Relaxed point defects in TeS2 (R-3m)

Each is one defect in a periodic cell, named by the atoms that it adds and removes. Nearby atoms may have rearranged, and its site needn't be the most stable one. Unless it was free, the lattice is the bulk crystal's, which may come from another functional.

One S vacancy (S31Te16, charge +2), loosely relaxed in r2SCAN+rVV10:
47
Lattice="7.5889 -4.3814 -6.0011 0 8.7629 -6.0011 7.5889 4.3814 6.0011" pbc="T T T"
Te 7.637 4.404 -11.497
S 7.682 2.297 -10.273
S 9.418 5.442 -10.204
S 5.835 5.454 -10.237
S 7.56 -2.026 -7.463
S 2.014 7.554 -7.476
S 13.22 7.62 -7.477
Te 9.491 5.52 -6.215
Te 5.745 5.487 -6.121
Te 3.803 8.702 -6.063
Te 9.461 -1.064 -6.014
Te 7.598 2.299 -5.964
S 9.408 3.403 -4.591
S 4.146 6.334 -4.567
S 11.029 6.347 -4.599
S 7.619 6.5 -4.641
S 7.587 0.435 -4.482
S 5.849 3.417 -4.54
S 5.837 9.842 -4.468
S 11.445 0.126 -4.442
S 5.514 -1.001 -1.593
S 9.705 -0.987 -1.625
S 7.432 2.23 -1.577
S 5.605 5.348 -1.567
S 11.205 8.665 -1.551
S 4.031 8.829 -1.618
S 3.592 2.075 -1.501
S 11.602 2.081 -1.501
S 2.002 5.286 -1.539
S 13.123 5.343 -1.531
S 9.597 5.493 -1.532
S 7.58 8.92 -1.525
Te 11.413 -0.063 -0.092
Te 11.29 6.492 -0.071
Te 5.667 9.868 -0.101
Te 7.543 0.176 -0.003
Te 5.712 3.307 -0.044
Te 13.314 3.274 -0.035
Te 3.885 6.423 -0.027
Te 9.467 9.879 -0.04
Te 9.504 3.335 0.075
Te 7.597 6.62 0.147
S 9.335 1.18 1.513
S 7.597 4.388 1.523
S 5.761 7.547 1.548
S 11.167 4.322 1.573
S 9.323 7.57 1.584

One S vacancy (S31Te16, charge -2), loosely relaxed in r2SCAN+rVV10:
47
Lattice="7.5889 -4.3814 -6.0011 0 8.7629 -6.0011 7.5889 4.3814 6.0011" pbc="T T T"
Te 7.573 4.504 -11.793
S 5.842 5.32 -10.303
S 9.298 5.315 -10.285
S 11.212 4.287 -7.607
S 3.998 4.353 -7.52
S 7.574 -2.24 -7.36
Te 7.589 2.184 -6.931
Te 13.21 5.472 -6.071
Te 11.293 2.42 -5.993
Te 1.967 5.498 -6.004
Te 5.985 5.539 -5.994
Te 9.294 5.529 -5.993
Te 3.749 8.732 -6.014
Te 3.911 2.45 -5.927
Te 5.761 -1.026 -5.838
Te 9.435 -1.001 -5.788
S 2.053 3.333 -4.565
S 9.505 3.32 -4.594
S 13.119 3.308 -4.606
S 7.588 0.063 -4.471
S 5.69 3.272 -4.549
S 11.553 6.439 -4.538
S 11.332 0.047 -4.354
S 3.486 6.506 -4.442
S 3.778 0.037 -4.345
S 7.677 6.435 -4.341
S 7.572 8.514 -1.815
S 1.791 5.207 -1.708
S 13.372 5.22 -1.715
S 13.098 -1.015 -1.573
S 5.782 5.378 -1.65
S 9.415 5.4 -1.629
S 2.096 -0.986 -1.522
S 9.483 -0.977 -1.462
S 11.43 2.129 -1.485
S 5.69 -1.026 -1.409
S 3.833 2.139 -1.423
S 7.535 2.121 -1.375
Te 7.596 6.541 -0.448
Te 11.418 0.03 -0.119
Te 7.618 0.281 0.24
Te 5.661 3.347 0.171
Te 9.505 3.416 0.216
S 7.524 10.621 1.452
S 7.657 4.411 1.617
S 9.448 1.246 1.701
S 5.775 1.258 1.712

One S vacancy (S31Te16, charge -1, atomic moments summing to 0.7 μB), loosely relaxed in r2SCAN+rVV10:
47
Lattice="7.5889 -4.3814 -6.0011 0 8.7629 -6.0011 7.5889 4.3814 6.0011" pbc="T T T"
S 5.813 5.511 -10.378
S 9.289 5.462 -10.293
S 4.004 4.393 -7.471
S 5.669 7.677 -7.362
Te 7.553 2.182 -6.692
Te 11.327 2.321 -6.122
Te 5.75 -1.103 -5.961
Te 1.99 5.514 -5.953
Te 6.013 5.502 -5.984
Te 3.894 2.405 -5.949
Te 9.438 5.515 -5.908
Te 3.77 8.68 -5.935
Te 7.57 -4.238 -5.833
Te 9.45 -1.001 -5.745
S 9.427 3.291 -4.688
S 5.81 3.141 -4.602
S 13.071 3.287 -4.613
S 11.338 6.366 -4.574
S 7.631 0.037 -4.459
S 2.093 3.376 -4.517
S 3.381 6.594 -4.358
S 3.79 0.018 -4.327
S 11.213 -0.034 -4.349
S 7.769 6.446 -4.34
S 7.465 8.579 -1.752
S 1.768 5.259 -1.678
S 13.326 5.279 -1.718
S 5.79 5.383 -1.686
S 3.655 8.579 -1.662
S 13.169 -1.041 -1.588
S 11.523 2.108 -1.561
S 9.395 5.494 -1.602
S 2.073 -0.931 -1.478
S 9.505 -0.885 -1.502
S 7.481 2.136 -1.37
S 15.097 2.098 -1.428
S 3.958 2.156 -1.409
Te 7.57 6.522 -0.387
Te 11.41 0.057 -0.22
Te 5.673 9.774 -0.121
Te 5.629 3.223 0.097
Te 7.659 0.249 0.208
Te 9.514 3.473 0.331
S 7.395 10.656 1.451
S 7.779 4.454 1.648
S 5.817 1.273 1.71
S 9.479 1.257 1.68

One Te vacancy (S32Te15, charge -4), relaxed in r2SCAN+rVV10:
47
Lattice="7.5889 -4.3814 -6.0011 0 8.7629 -6.0011 7.5889 4.3814 6.0011" pbc="T T T"
S 7.589 -2.214 -7.464
S 5.843 1.205 -7.461
S 9.338 1.2 -7.462
S 3.976 4.409 -7.483
S 11.202 4.412 -7.487
S 5.724 7.506 -7.473
S 9.448 7.498 -7.469
S 1.942 7.66 -7.504
S 13.248 7.657 -7.507
S 7.59 4.369 -7.288
Te 1.803 5.68 -6.018
Te 7.592 2.112 -5.861
Te 5.64 5.499 -5.863
Te 9.54 5.49 -5.869
S 7.594 -0.176 -4.377
S 3.581 6.674 -4.383
S 11.593 6.7 -4.387
S 5.519 3.253 -4.331
S 9.662 3.251 -4.327
S 7.585 6.728 -4.333
S 7.593 2.036 -1.682
S 5.523 5.516 -1.684
S 9.661 5.514 -1.693
S 3.585 2.062 -1.627
S 11.594 2.085 -1.63
S 7.58 8.94 -1.641
Te 9.54 3.274 -0.151
Te 7.59 6.655 -0.161
Te 5.644 3.27 -0.143
Te 3.608 0.004 -0.009
Te 7.585 0.001 -0.007
Te 11.573 -0.003 -0.007
Te 1.788 3.081 0.01
Te 13.381 3.081 0.004
Te 3.792 6.576 -0.007
Te 11.38 6.573 -0.009
Te 5.798 10.063 -0.023
S 7.587 4.399 1.274
S 5.843 7.56 1.444
S 9.342 7.563 1.448
S 7.592 10.977 1.445
S 1.935 1.106 1.491
S 13.237 1.107 1.491
S 5.733 1.269 1.46
S 9.455 1.261 1.45
S 3.978 4.357 1.468
S 11.207 4.354 1.468

One interstitial S atom (S33Te16, charge -2), loosely relaxed in r2SCAN+rVV10:
49
Lattice="7.5889 -4.3814 -6.0011 0 8.7629 -6.0011 7.5889 4.3814 6.0011" pbc="T T T"
S 8.929 4.941 -10.384
S 7.297 4.409 -7.723
S 5.811 0.98 -7.509
S 9.457 0.92 -7.394
Te 9.458 5.476 -6.422
Te 5.699 5.598 -6.252
Te 7.559 2.103 -5.904
Te 11.337 2.38 -5.884
Te 9.744 -0.892 -5.685
Te 3.839 2.248 -5.58
Te 3.49 8.785 -5.496
S 11.399 6.558 -4.899
S 14.882 6.463 -4.758
S 7.738 6.684 -4.718
S 9.66 9.588 -4.674
S 13.16 9.589 -4.671
S 9.489 3.504 -4.506
S 13.092 3.459 -4.461
S 6.282 9.591 -4.485
S 7.589 0.221 -4.367
S 3.742 6.692 -4.362
S 3.814 0.153 -4.334
S 5.739 3.239 -4.34
S 2.192 3.38 -4.269
S 11.161 0.505 -4.214
S 9.489 -1.264 -1.911
S 3.587 8.647 -1.817
S 7.882 8.609 -1.672
S 5.655 -1.147 -1.613
S 11.445 2.455 -1.591
S 11.399 8.891 -1.644
S 9.479 11.904 -1.603
S 15.161 2.238 -1.54
S 7.5 2.461 -1.404
S 9.374 5.472 -1.37
S 3.985 2.54 -1.345
S 5.838 5.534 -1.302
Te 5.67 9.846 -0.408
Te 7.705 -0.095 -0.268
Te 11.381 0.007 -0.251
Te 13.366 3.268 -0.202
Te 9.533 9.815 -0.228
Te 7.453 12.974 -0.228
Te 9.444 3.468 0.108
Te 7.521 6.497 0.11
Te 5.683 2.954 0.383
S 7.836 4.534 1.739
S 3.779 2.033 2.012
S 5.709 3.048 4.094

One interstitial S atom (S33Te16, charge -1, atomic moments summing to 0.7 μB), loosely relaxed in r2SCAN+rVV10:
49
Lattice="7.5889 -4.3814 -6.0011 0 8.7629 -6.0011 7.5889 4.3814 6.0011" pbc="T T T"
S 8.971 5.078 -10.462
S 7.345 4.454 -7.676
S 3.875 4.473 -7.588
S 5.901 1.008 -7.518
S 9.516 0.944 -7.312
Te 5.698 5.542 -6.273
Te 9.434 5.56 -6.26
Te 1.94 5.625 -6.031
Te 7.536 2.124 -5.817
Te 3.793 2.253 -5.837
Te 11.333 2.383 -5.815
Te 9.727 -0.867 -5.642
Te 3.666 8.914 -5.523
S 11.328 6.657 -4.78
S 7.796 6.669 -4.653
S 13.192 9.605 -4.732
S 13.169 3.545 -4.475
S 6.091 9.646 -4.479
S 5.595 3.168 -4.391
S 2.09 3.264 -4.41
S 9.521 3.496 -4.412
S 3.527 6.602 -4.361
S 7.654 0.267 -4.283
S 11.331 0.37 -4.222
S 9.425 -1.243 -1.827
S 11.691 2.373 -1.694
S 3.799 8.575 -1.685
S 5.666 -1.144 -1.572
S 0.098 2.232 -1.562
S 7.559 8.517 -1.648
S 9.503 11.93 -1.58
S 7.36 2.321 -1.548
S 9.34 5.572 -1.534
S 5.751 5.399 -1.396
S 3.83 2.387 -1.309
Te 11.436 -0.031 -0.297
Te 5.674 9.75 -0.252
Te 7.621 -0.045 -0.151
Te 13.419 3.231 -0.244
Te 7.666 6.579 -0.076
Te 5.808 3.268 0.049
Te 9.55 3.347 0.104
S 7.457 10.909 1.327
S 9.617 1.083 1.384
S 11.318 4.396 1.528
S 7.863 4.281 1.591
S 3.524 1.799 2.259
S 5.579 3.214 4.121
Te 7.494 4.265 5.72

One interstitial Te atom (S32Te17, charge +6), loosely relaxed in r2SCAN+rVV10:
49
Lattice="7.5889 -4.3814 -6.0011 0 8.7629 -6.0011 7.5889 4.3814 6.0011" pbc="T T T"
Te 7.673 4.382 -11.844
S 9.437 5.459 -10.501
S 5.814 5.47 -10.387
S 7.45 4.319 -7.582
S 3.896 4.309 -7.543
S 5.793 7.61 -7.53
S 13.227 7.609 -7.466
Te 11.215 2.164 -6.068
Te 7.486 2.286 -6.109
Te 5.681 5.402 -6.094
Te 3.759 8.689 -6.037
Te 7.59 8.698 -5.959
Te 5.7 -1.162 -5.935
Te 1.903 5.521 -5.927
Te 9.499 5.521 -5.889
Te 11.281 8.758 -5.731
S 5.798 3.247 -4.526
S 9.539 3.403 -4.528
S 0.09 6.612 -4.465
S 3.669 6.602 -4.49
S 7.722 6.554 -4.46
S 13.325 3.351 -4.42
S 11.259 6.558 -4.399
S 8.241 0.038 -4.3
S 9.607 9.864 -4.327
S 10.295 0.298 -4.066
S 5.656 10.009 -4.132
S 3.793 2.032 -1.975
S 5.67 5.391 -1.929
S 7.506 2.056 -1.802
S 1.974 5.49 -1.639
S 2.095 -1.05 -1.511
S 15.077 2.297 -1.548
S 9.521 5.479 -1.481
S 13.202 5.472 -1.523
S 3.888 8.533 -1.549
S 7.482 8.541 -1.524
S 9.391 -0.89 -1.39
S 11.64 2.327 -1.419
Te 5.625 3.232 -0.978
Te 1.843 3.283 -0.212
Te 11.413 6.566 -0.052
Te 7.659 6.612 0.042
Te 5.688 9.566 -0.005
Te 9.567 3.314 0.075
S 11.231 4.292 1.549
S 9.344 7.739 1.541
S 7.976 4.366 1.928
Te 5.645 3.557 2.207

One interstitial Te atom (S32Te17, charge +4), loosely relaxed in r2SCAN+rVV10:
49
Lattice="7.5889 -4.3814 -6.0011 0 8.7629 -6.0011 7.5889 4.3814 6.0011" pbc="T T T"
S 9.503 5.485 -10.316
S 7.437 4.376 -7.575
Te 5.723 5.389 -6.054
Te 3.793 8.515 -6.061
Te 7.663 8.717 -6.057
Te 5.713 -1 -5.997
Te 7.506 2.245 -6.01
Te 9.489 5.422 -5.889
Te 13.283 5.43 -5.879
S 7.455 0.044 -4.523
S 5.802 3.284 -4.5
S 9.441 3.374 -4.52
S 11.386 6.391 -4.468
S 3.787 6.613 -4.483
S 7.759 6.577 -4.493
S 15.012 6.573 -4.486
S 11.383 -0.024 -4.304
S 5.685 9.866 -4.317
S 1.974 5.355 -1.663
S 5.61 5.356 -1.659
S 9.244 -0.851 -1.586
S 11.381 2.145 -1.598
S 0.147 2.187 -1.601
S 3.789 2.243 -1.648
S 7.444 2.197 -1.599
S 9.588 5.532 -1.575
S 13.185 5.525 -1.571
S 3.791 8.447 -1.602
S 7.739 8.755 -1.578
S 11.383 8.762 -1.558
S 5.661 -1.109 -1.546
Te 1.896 3.267 -0.254
Te 5.719 3.28 -0.23
Te 3.794 6.508 -0.239
Te 11.38 0.254 -0.072
Te 11.379 6.545 -0.093
Te 15.106 -0.026 -0.048
Te 9.464 3.368 -0.005
Te 7.669 6.639 -0.023
Te 9.455 9.779 -0.049
S 13.187 1.148 1.481
S 9.584 1.157 1.479
S 7.707 4.417 1.471
S 11.381 4.362 1.476
S 5.739 7.748 1.475
S 9.374 7.661 1.499
Te 3.805 2.18 2.723
S 5.926 3.513 4.43
S 9.522 3.266 4.456

One interstitial Te atom (S32Te17, charge +3, atomic moments summing to 0.7 μB), loosely relaxed in r2SCAN+rVV10:
49
Lattice="7.5889 -4.3814 -6.0011 0 8.7629 -6.0011 7.5889 4.3814 6.0011" pbc="T T T"
S 9.391 5.378 -10.428
S 7.409 4.395 -7.568
S 5.687 7.601 -7.553
Te 5.723 5.426 -6.082
Te 5.755 -1.024 -6
Te 7.487 2.252 -5.992
Te 3.797 8.522 -6.041
Te 15.164 8.757 -5.993
Te 9.527 5.441 -5.851
Te 13.257 5.415 -5.886
S 5.731 -3.225 -4.518
S 7.469 0.037 -4.509
S 5.818 3.26 -4.489
S 9.44 3.355 -4.524
S 7.785 6.605 -4.484
S 3.779 6.7 -4.459
S 15.07 6.679 -4.485
S 11.368 6.354 -4.427
S 9.456 -0.898 -1.661
S 3.776 2.285 -1.66
S 2.007 5.382 -1.656
S 5.589 5.412 -1.67
S 13.217 -1.039 -1.598
S 7.505 2.147 -1.605
S 11.393 2.068 -1.581
S 0.143 2.225 -1.615
S 9.597 5.522 -1.578
S 13.186 5.521 -1.564
S 3.924 8.665 -1.645
S 7.711 8.789 -1.552
S 11.389 8.791 -1.555
S 9.486 11.938 -1.564
Te 1.904 3.27 -0.237
Te 5.653 3.281 -0.233
Te 3.794 6.45 -0.227
Te 11.371 0.195 -0.078
Te 11.358 6.503 -0.065
Te 9.463 9.826 -0.073
Te 7.642 0.017 -0.003
Te 9.408 3.361 -0.008
Te 7.662 6.631 0.022
S 5.643 1.103 1.506
S 9.444 1.189 1.489
S 3.897 4.43 1.517
S 7.682 4.401 1.491
S 11.388 4.356 1.48
S 9.364 7.619 1.517
S 5.779 7.703 1.496
Te 3.762 2.197 2.956
